Relaxed structures: RaSr2PdO5

A uniaxial stress strained RaSr2PdO5 along [010]. Positive strain is tensile. Indices refer to the conventional cell of the ordered crystal (Immm). The atoms and the rest of the lattice relaxed, so that the only stress is the imposed one.

RaSr2PdO5 (Immm), -1.6% uniaxial strain along [010], relaxed in r2SCAN (VASP):
{"group": "Immm", "cell": {"a": 3.998, "b": 5.936, "c": 11.773}, "sites": [["O", "2d", 0, 0.5, 0], ["O", "8l", 0, 0.2328, 0.3712], ["Pd", "2c", 0, 0, 0.5], ["Ra", "2a", 0, 0, 0], ["Sr", "4j", 0, 0.5, 0.2106]]}

RaSr2PdO5 (Immm), -1.6% uniaxial strain along [010], relaxed in PBEsol (VASP):
{"group": "Immm", "cell": {"a": 3.979, "b": 5.87, "c": 11.688}, "sites": [["O", "2d", 0, 0.5, 0], ["O", "8l", 0, 0.234, 0.3712], ["Pd", "2c", 0, 0, 0.5], ["Ra", "2a", 0, 0, 0], ["Sr", "4j", 0, 0.5, 0.2108]]}

RaSr2PdO5 (Immm), -0.8% uniaxial strain along [010], relaxed in r2SCAN (VASP):
{"group": "Immm", "cell": {"a": 3.993, "b": 5.984, "c": 11.746}, "sites": [["O", "2d", 0, 0.5, 0], ["O", "8l", 0, 0.2321, 0.3712], ["Pd", "2c", 0, 0, 0.5], ["Ra", "2a", 0, 0, 0], ["Sr", "4j", 0, 0.5, 0.2108]]}

RaSr2PdO5 (Immm), -0.8% uniaxial strain along [010], relaxed in PBEsol (VASP):
{"group": "Immm", "cell": {"a": 3.973, "b": 5.917, "c": 11.663}, "sites": [["O", "2d", 0, 0.5, 0], ["O", "8l", 0, 0.2334, 0.3712], ["Pd", "2c", 0, 0, 0.5], ["Ra", "2a", 0, 0, 0], ["Sr", "4j", 0, 0.5, 0.2111]]}

RaSr2PdO5 (Immm), +0.8% uniaxial strain along [010], relaxed in r2SCAN (VASP):
{"group": "Immm", "cell": {"a": 3.985, "b": 6.081, "c": 11.694}, "sites": [["O", "2d", 0, 0.5, 0], ["O", "8l", 0, 0.2308, 0.3712], ["Pd", "2c", 0, 0, 0.5], ["Ra", "2a", 0, 0, 0], ["Sr", "4j", 0, 0.5, 0.2113]]}

RaSr2PdO5 (Immm), +0.8% uniaxial strain along [010], relaxed in PBEsol (VASP):
{"group": "Immm", "cell": {"a": 3.963, "b": 6.013, "c": 11.614}, "sites": [["O", "2d", 0, 0.5, 0], ["O", "8l", 0, 0.232, 0.3711], ["Pd", "2c", 0, 0, 0.5], ["Ra", "2a", 0, 0, 0], ["Sr", "4j", 0, 0.5, 0.2116]]}

RaSr2PdO5 (Immm), +1.6% uniaxial strain along [010], relaxed in r2SCAN (VASP):
{"group": "Immm", "cell": {"a": 3.981, "b": 6.129, "c": 11.67}, "sites": [["O", "2d", 0, 0.5, 0], ["O", "8l", 0, 0.2301, 0.3712], ["Pd", "2c", 0, 0, 0.5], ["Ra", "2a", 0, 0, 0], ["Sr", "4j", 0, 0.5, 0.2114]]}

RaSr2PdO5 (Immm), +1.6% uniaxial strain along [010], relaxed in PBEsol (VASP):
{"group": "Immm", "cell": {"a": 3.958, "b": 6.06, "c": 11.591}, "sites": [["O", "2d", 0, 0.5, 0], ["O", "8l", 0, 0.2314, 0.3712], ["Pd", "2c", 0, 0, 0.5], ["Ra", "2a", 0, 0, 0], ["Sr", "4j", 0, 0.5, 0.2118]]}

RaSr2PdO5 (Immm), +1.6% uniaxial strain along [010], other dimensions held, relaxed in r2SCAN (VASP):
{"group": "Immm", "cell": {"a": 3.99, "b": 6.129, "c": 11.72}, "sites": [["O", "2d", 0, 0.5, 0], ["O", "8l", 0, 0.2301, 0.3714], ["Pd", "2c", 0, 0, 0.5], ["Ra", "2a", 0, 0, 0], ["Sr", "4j", 0, 0.5, 0.2111]]}

RaSr2PdO5 (Immm), +1.6% uniaxial strain along [010], other dimensions held, relaxed in PBEsol (VASP):
{"group": "Immm", "cell": {"a": 3.968, "b": 6.06, "c": 11.639}, "sites": [["O", "2d", 0, 0.5, 0], ["O", "8l", 0, 0.2313, 0.3713], ["Pd", "2c", 0, 0, 0.5], ["Ra", "2a", 0, 0, 0], ["Sr", "4j", 0, 0.5, 0.2115]]}
